Relaxed structures from a DFT study of a neutral Al atom on Ge's site in clean Ge(001)-2×1

They can include metastable forms and reference structures, such as a clean host or a free molecule. Learned potentials proposed many of the starting structures, and made any amorphous part.

A slab (AlGe111H16), relaxed in r2SCAN+rVV10 with the first 32 atoms held:
128
Lattice="11.3144 0 0 0 11.3144 0 0 0 32.5" pbc="T T F"
H 3.415 0.586 6
H 9.072 0.586 6
H 5.071 2.242 6
H 10.728 2.242 6
H 0.586 3.415 6
H 6.244 3.415 6
H 2.242 5.071 6
H 7.899 5.071 6
H 3.415 6.244 6
H 9.072 6.244 6
H 5.071 7.899 6
H 10.728 7.899 6
H 0.586 9.072 6
H 6.244 9.072 6
H 2.242 10.728 6
H 7.899 10.728 6
Ge 4.243 1.414 7
Ge 9.9 1.414 7
Ge 1.414 4.243 7
Ge 7.072 4.243 7
Ge 4.243 7.072 7
Ge 9.9 7.072 7
Ge 1.414 9.9 7
Ge 7.072 9.9 7
Ge 0 0 8.414
Ge 5.657 0 8.414
Ge 2.829 2.829 8.414
Ge 8.486 2.829 8.414
Ge 0 5.657 8.414
Ge 5.657 5.657 8.414
Ge 2.829 8.486 8.414
Ge 8.486 8.486 8.414
Ge 1.414 1.415 9.817
Ge 7.071 1.414 9.825
Ge 4.243 4.243 9.825
Ge 9.899 4.243 9.817
Ge 1.414 7.071 9.825
Ge 7.072 7.072 9.816
Ge 4.243 9.9 9.817
Ge 9.9 9.9 9.825
Ge 2.828 0 11.228
Ge 8.486 0 11.243
Ge 0 2.829 11.228
Ge 5.657 2.828 11.242
Ge 2.828 5.657 11.243
Ge 8.485 5.659 11.227
Ge 0 8.486 11.242
Ge 5.658 8.486 11.228
Ge 4.236 1.408 12.646
Ge 9.905 1.421 12.647
Ge 1.407 4.237 12.646
Ge 7.075 4.252 12.645
Ge 4.251 7.076 12.645
Ge 9.893 7.067 12.645
Ge 1.42 9.906 12.647
Ge 7.066 9.895 12.646
Ge 0.004 0.005 14.066
Ge 2.818 2.818 14.064
Ge 8.495 2.845 14.062
Ge 5.663 5.663 14.069
Ge 11.306 5.652 14.065
Ge 2.844 8.496 14.063
Ge 8.474 8.474 14.066
Ge 5.65 11.307 14.065
Ge 7.07 1.425 15.443
Ge 1.42 7.074 15.443
Ge 1.411 1.412 15.499
Ge 4.236 4.239 15.453
Ge 9.896 4.252 15.503
Ge 7.069 7.069 15.504
Ge 4.251 9.897 15.503
Ge 9.895 9.898 15.452
Ge 8.475 0.006 16.853
Ge 5.658 2.831 16.865
Ge 11.312 2.832 16.929
Ge 2.826 5.661 16.863
Ge 8.482 5.66 16.947
Ge 0.003 8.48 16.855
Ge 5.66 8.482 16.947
Ge 2.832 11.312 16.93
Ge 4.268 1.437 18.307
Ge 9.867 1.393 18.296
Ge 7.02 4.234 18.321
Ge 1.434 4.271 18.308
Ge 4.23 7.021 18.318
Ge 9.919 7.119 18.309
Ge 1.393 9.869 18.299
Ge 7.115 9.922 18.309
Ge 5.673 0.008 19.732
Ge 8.419 2.775 19.723
Ge 2.878 2.881 19.734
Ge 0.004 5.677 19.731
Ge 2.776 8.418 19.725
Ge 11.296 11.3 19.712
Ge 5.656 5.661 19.789
Ge 8.539 8.542 19.752
Ge 1.417 1.436 21.005
Ge 9.864 4.217 21.033
Ge 4.2 9.88 21.034
Al 7.107 7.135 21.105
Ge 7.047 1.389 21.24
Ge 4.263 4.257 21.234
Ge 1.393 7.04 21.242
Ge 9.936 9.928 21.216
Ge 2.802 0.017 22.408
Ge 11.312 2.824 22.409
Ge 8.508 5.63 22.483
Ge 5.611 8.539 22.496
Ge 8.506 0.002 22.691
Ge 5.661 2.826 22.708
Ge 2.834 5.654 22.708
Ge 0.006 8.494 22.693
Ge 4.106 1.392 23.984
Ge 9.87 1.58 24.019
Ge 1.426 4.081 23.995
Ge 1.585 9.855 24.021
Ge 7.242 4.171 24.071
Ge 9.778 7.106 24.051
Ge 4.184 7.228 24.07
Ge 7.146 9.761 24.065
Ge 0.709 0.693 24.769
Ge 6.351 6.336 24.79
Ge 5.004 10.576 24.841
Ge 10.609 4.971 24.851
Ge 2.398 2.365 25.595
Ge 8.043 8.012 25.639
Ge 8.93 3.226 25.709
Ge 3.239 8.919 25.704

A slab (AlGe111H16), relaxed in r2SCAN+rVV10 with the first 32 atoms held:
128
Lattice="11.3144 0 0 0 11.3144 0 0 0 32.5" pbc="T T F"
H 3.415 0.586 6
H 9.072 0.586 6
H 5.071 2.242 6
H 10.728 2.242 6
H 0.586 3.415 6
H 6.244 3.415 6
H 2.242 5.071 6
H 7.899 5.071 6
H 3.415 6.244 6
H 9.072 6.244 6
H 5.071 7.899 6
H 10.728 7.899 6
H 0.586 9.072 6
H 6.244 9.072 6
H 2.242 10.728 6
H 7.899 10.728 6
Ge 4.243 1.414 7
Ge 9.9 1.414 7
Ge 1.414 4.243 7
Ge 7.072 4.243 7
Ge 4.243 7.072 7
Ge 9.9 7.072 7
Ge 1.414 9.9 7
Ge 7.072 9.9 7
Ge 0 0 8.414
Ge 5.657 0 8.414
Ge 2.829 2.829 8.414
Ge 8.486 2.829 8.414
Ge 0 5.657 8.414
Ge 5.657 5.657 8.414
Ge 2.829 8.486 8.414
Ge 8.486 8.486 8.414
Ge 1.413 1.414 9.818
Ge 7.07 1.417 9.823
Ge 4.245 4.242 9.823
Ge 9.897 4.244 9.817
Ge 1.415 7.072 9.824
Ge 7.073 7.069 9.817
Ge 4.243 9.899 9.818
Ge 9.9 9.901 9.824
Ge 2.828 0 11.23
Ge 8.486 0.005 11.24
Ge 5.657 2.829 11.247
Ge 11.309 2.829 11.228
Ge 2.833 5.658 11.24
Ge 8.485 5.657 11.234
Ge 0 8.486 11.243
Ge 5.657 8.481 11.228
Ge 4.236 1.407 12.649
Ge 1.408 4.238 12.634
Ge 9.897 7.067 12.649
Ge 1.419 9.906 12.649
Ge 7.067 9.895 12.634
Ge 9.901 1.424 12.652
Ge 7.076 4.248 12.653
Ge 4.253 7.072 12.652
Ge 0.004 0.006 14.07
Ge 2.808 2.821 14.058
Ge 8.493 2.841 14.081
Ge 0.004 5.648 14.061
Ge 5.664 5.66 14.082
Ge 2.841 8.495 14.069
Ge 8.472 8.484 14.059
Ge 5.656 11.3 14.06
Ge 1.409 1.413 15.502
Ge 7.051 1.417 15.452
Ge 4.236 4.216 15.45
Ge 9.903 4.269 15.499
Ge 1.421 7.073 15.456
Ge 7.093 7.069 15.498
Ge 4.249 9.9 15.502
Ge 9.894 9.897 15.455
Ge 8.483 0.008 16.864
Ge 5.663 2.838 16.874
Ge 11.305 2.832 16.934
Ge 2.838 5.654 16.865
Ge 8.486 5.658 16.945
Ge 0.009 8.493 16.873
Ge 5.661 8.476 16.933
Ge 2.827 11.312 16.938
Ge 4.268 1.44 18.29
Ge 9.874 1.389 18.32
Al 7.051 4.224 18.319
Ge 1.438 4.269 18.306
Ge 4.223 7.042 18.322
Ge 9.928 7.099 18.292
Ge 1.395 9.879 18.311
Ge 7.095 9.925 18.304
Ge 5.676 0.023 19.729
Ge 8.42 2.754 19.743
Ge 2.893 2.893 19.729
Ge 0.007 5.668 19.734
Ge 2.769 8.424 19.734
Ge 8.54 8.539 19.729
Ge 11.299 11.296 19.737
Ge 5.635 5.641 19.753
Ge 1.439 1.449 21.029
Ge 9.875 4.189 21.035
Ge 7.074 7.114 21.041
Ge 4.224 9.873 21.026
Ge 1.387 7.038 21.249
Ge 9.92 9.918 21.248
Ge 7.067 1.375 21.256
Ge 4.256 4.284 21.258
Ge 2.831 0.002 22.416
Ge 8.484 5.66 22.417
Ge 0.019 2.836 22.463
Ge 5.657 8.509 22.465
Ge 5.655 2.822 22.696
Ge 2.819 5.653 22.73
Ge 0.001 8.483 22.709
Ge 8.486 11.299 22.73
Ge 4.103 1.42 24.016
Ge 9.858 1.572 24.046
Ge 7.214 4.222 24.013
Ge 9.754 7.076 24.022
Ge 4.199 7.237 24.044
Ge 1.569 9.886 24.013
Ge 1.463 4.084 24.077
Ge 7.127 9.738 24.082
Ge 0.692 0.713 24.823
Ge 10.623 4.941 24.84
Ge 6.345 6.357 24.82
Ge 4.979 10.601 24.833
Ge 8.899 3.275 25.644
Ge 2.417 2.362 25.659
Ge 8.062 8.008 25.658
Ge 3.252 8.941 25.656

A slab (AlGe111H16), relaxed in r2SCAN+rVV10 with the first 32 atoms held:
128
Lattice="11.3144 0 0 0 11.3144 0 0 0 32.5" pbc="T T F"
H 3.415 0.586 6
H 9.072 0.586 6
H 5.071 2.242 6
H 10.728 2.242 6
H 0.586 3.415 6
H 6.244 3.415 6
H 2.242 5.071 6
H 7.899 5.071 6
H 3.415 6.244 6
H 9.072 6.244 6
H 5.071 7.899 6
H 10.728 7.899 6
H 0.586 9.072 6
H 6.244 9.072 6
H 2.242 10.728 6
H 7.899 10.728 6
Ge 4.243 1.414 7
Ge 9.9 1.414 7
Ge 1.414 4.243 7
Ge 7.072 4.243 7
Ge 4.243 7.072 7
Ge 9.9 7.072 7
Ge 1.414 9.9 7
Ge 7.072 9.9 7
Ge 0 0 8.414
Ge 5.657 0 8.414
Ge 2.829 2.829 8.414
Ge 8.486 2.829 8.414
Ge 0 5.657 8.414
Ge 5.657 5.657 8.414
Ge 2.829 8.486 8.414
Ge 8.486 8.486 8.414
Ge 1.415 1.415 9.819
Ge 7.071 1.408 9.819
Ge 4.243 4.242 9.829
Ge 9.907 4.243 9.812
Ge 1.408 7.071 9.819
Ge 7.072 7.072 9.822
Ge 4.243 9.907 9.812
Ge 9.9 9.9 9.825
Ge 2.831 0.002 11.238
Ge 0.002 2.831 11.238
Ge 5.675 2.828 11.244
Ge 8.487 5.639 11.231
Ge 2.828 5.675 11.244
Ge 5.639 8.487 11.231
Ge 11.312 8.483 11.251
Ge 8.483 11.312 11.251
Ge 7.072 4.253 12.645
Ge 4.253 7.072 12.644
Ge 4.239 1.419 12.65
Ge 9.909 1.415 12.651
Ge 1.419 4.239 12.65
Ge 9.885 7.065 12.651
Ge 1.415 9.909 12.652
Ge 7.065 9.885 12.651
Ge 0.004 0.004 14.079
Ge 2.816 2.816 14.092
Ge 8.493 2.842 14.056
Al 5.663 5.663 14.081
Ge 11.309 5.653 14.071
Ge 2.843 8.493 14.056
Ge 8.475 8.475 14.093
Ge 5.652 11.309 14.071
Ge 1.407 1.406 15.502
Ge 7.071 1.428 15.455
Ge 4.238 4.24 15.452
Ge 9.894 4.25 15.501
Ge 1.427 7.073 15.455
Ge 7.067 7.067 15.505
Ge 4.25 9.894 15.501
Ge 9.899 9.9 15.456
Ge 8.48 0.003 16.87
Ge 5.634 2.826 16.874
Ge 11.312 2.833 16.936
Ge 2.824 5.636 16.874
Ge 8.492 5.68 16.943
Ge 0.003 8.482 16.869
Ge 5.681 8.491 16.943
Ge 2.834 11.311 16.936
Ge 4.273 1.427 18.324
Ge 9.874 1.393 18.31
Ge 7.046 4.221 18.3
Ge 1.427 4.272 18.325
Ge 4.221 7.046 18.3
Ge 9.938 7.091 18.326
Ge 1.394 9.874 18.311
Ge 7.091 9.936 18.327
Ge 8.422 2.774 19.732
Ge 2.888 2.886 19.734
Ge 5.64 5.64 19.732
Ge 2.775 8.422 19.733
Ge 8.548 8.546 19.735
Ge 11.297 11.297 19.735
Ge 5.674 0.019 19.759
Ge 0.019 5.676 19.759
Ge 1.436 1.444 21.035
Ge 9.862 4.22 21.043
Ge 7.093 7.102 21.034
Ge 4.211 9.872 21.044
Ge 7.051 1.397 21.263
Ge 4.269 4.266 21.253
Ge 1.401 7.048 21.263
Ge 9.927 9.922 21.255
Ge 2.82 0.003 22.439
Ge 11.309 2.832 22.436
Ge 8.474 5.662 22.442
Ge 5.653 8.486 22.44
Ge 8.49 -0.001 22.715
Ge 5.658 2.831 22.719
Ge 2.838 5.655 22.719
Ge 0.004 8.485 22.716
Ge 4.092 1.437 24.037
Ge 9.883 1.561 24.038
Ge 1.448 4.084 24.038
Ge 7.227 4.211 24.049
Ge 9.75 7.095 24.036
Ge 4.229 7.217 24.044
Ge 7.106 9.742 24.039
Ge 1.572 9.865 24.046
Ge 0.708 0.692 24.83
Ge 10.623 4.954 24.823
Ge 6.367 6.349 24.841
Ge 4.965 10.611 24.823
Ge 8.936 3.263 25.649
Ge 2.394 2.385 25.652
Ge 8.057 8.046 25.655
Ge 3.28 8.921 25.652
